Relaxed structures: I4/mmm In(101) on Im-3m V(110)

5 cells of In(101) on 8 of V(110), with [10-1] along [001]; the film is strained by +3.4% and +1.9% in the plane and −4.4% along its normal. The learned potential PET-MAD placed the film on the substrate, for up to three pairs of terminations. DFT then relaxed up to 6 Å on each side of the interface, with the rest of the substrate held and the rest of the film rigid, and the same atoms of each slab alone.

The interface (In25V48), relaxed in r2SCAN+rVV10:
73
Lattice="-3.4397 -4.8645 0 5.1596 -7.2968 0 0 0 36" pbc="T T F"
V 1.722 -8.525 6.536
V -1.717 -6.093 6.536
V 0.862 -6.093 6.536
V 3.442 -6.093 6.536
V -2.577 -3.66 6.536
V 0.002 -3.66 6.536
V 2.582 -3.66 6.536
V -0.857 -1.228 6.536
V 0.861 -9.738 8.501
V 0.001 -7.306 8.501
V 2.58 -7.306 8.501
V -0.859 -4.874 8.501
V 1.72 -4.874 8.501
V -1.719 -2.441 8.501
V 0.861 -2.441 8.501
V 0.001 -0.009 8.501
V 1.719 -8.515 10.635
V -1.721 -6.082 10.635
V 0.859 -6.082 10.635
V 3.439 -6.082 10.635
V -2.58 -3.65 10.635
V -0.001 -3.65 10.635
V 2.579 -3.65 10.635
V -0.861 -1.218 10.635
V 0.853 -9.724 12.698
V 3.441 -9.721 12.68
V 0.006 -7.291 12.722
V 2.577 -7.286 12.718
V 5.158 -7.295 12.722
V -0.859 -4.867 12.699
V 1.717 -4.858 12.722
V 0.868 -2.424 12.712
V 2.562 -10.968 14.752
V -0.856 -8.486 14.824
V 1.718 -8.489 14.793
V -1.721 -6.067 14.826
V 0.875 -6.059 14.825
V 3.447 -6.074 14.826
V 0.017 -3.64 14.79
V -0.849 -1.202 14.787
V -1.751 -2.479 16.63
V 0.907 -9.683 16.836
V -0.034 -7.2 16.812
V 1.805 -4.856 16.826
V 1.729 -12.144 16.938
V 2.624 -7.344 16.907
V -0.843 -4.802 16.86
V 0.798 -2.409 16.911
In 3.972 -8.963 19.162
In -1.593 -6.018 19.239
In 3.44 -5.922 19.232
In 1.041 -7.951 19.255
In 0.748 -4.088 19.285
In 4.907 -7.549 21.71
In 1.797 -9.169 21.808
In 2.022 -5.68 21.828
In -0.76 -3.688 21.78
In -0.942 -7.226 21.854
In -0.123 -9.144 24.312
In 2.972 -7.685 24.312
In 0.221 -5.739 24.312
In -2.531 -3.793 24.312
In 0.565 -2.334 24.312
In 1.01 -7.554 26.835
In 4.106 -6.094 26.835
In -1.742 -5.608 26.835
In 1.354 -4.149 26.835
In -1.397 -2.203 26.835
In 1.8 -9.355 29.469
In -0.952 -7.409 29.469
In 2.143 -5.95 29.469
In -0.608 -4.004 29.469
In -0.264 -0.599 29.469

The strained slab of I4/mmm In(101) alone (In25), relaxed in r2SCAN+rVV10:
25
Lattice="-3.4397 -4.8645 0 5.1596 -7.2968 0 0 0 24" pbc="T T F"
In 3.67 -9.281 6.881
In 0.917 -7.335 6.879
In 4.014 -5.876 6.882
In -1.835 -5.389 6.882
In 1.261 -3.931 6.881
In 1.752 -9.051 9.499
In 4.848 -7.592 9.5
In -1 -7.106 9.499
In 2.096 -5.646 9.499
In -0.655 -3.7 9.5
In 2.528 -10.91 11.996
In -0.224 -8.964 11.996
In 2.872 -7.505 11.996
In 0.121 -5.559 11.996
In 0.465 -2.154 11.996
In 3.662 -9.32 14.519
In 0.91 -7.374 14.519
In 4.006 -5.915 14.519
In -1.842 -5.428 14.519
In 1.254 -3.969 14.519
In 1.699 -9.175 17.153
In 4.795 -7.716 17.153
In -1.052 -7.23 17.153
In 2.043 -5.77 17.153
In -0.708 -3.824 17.153
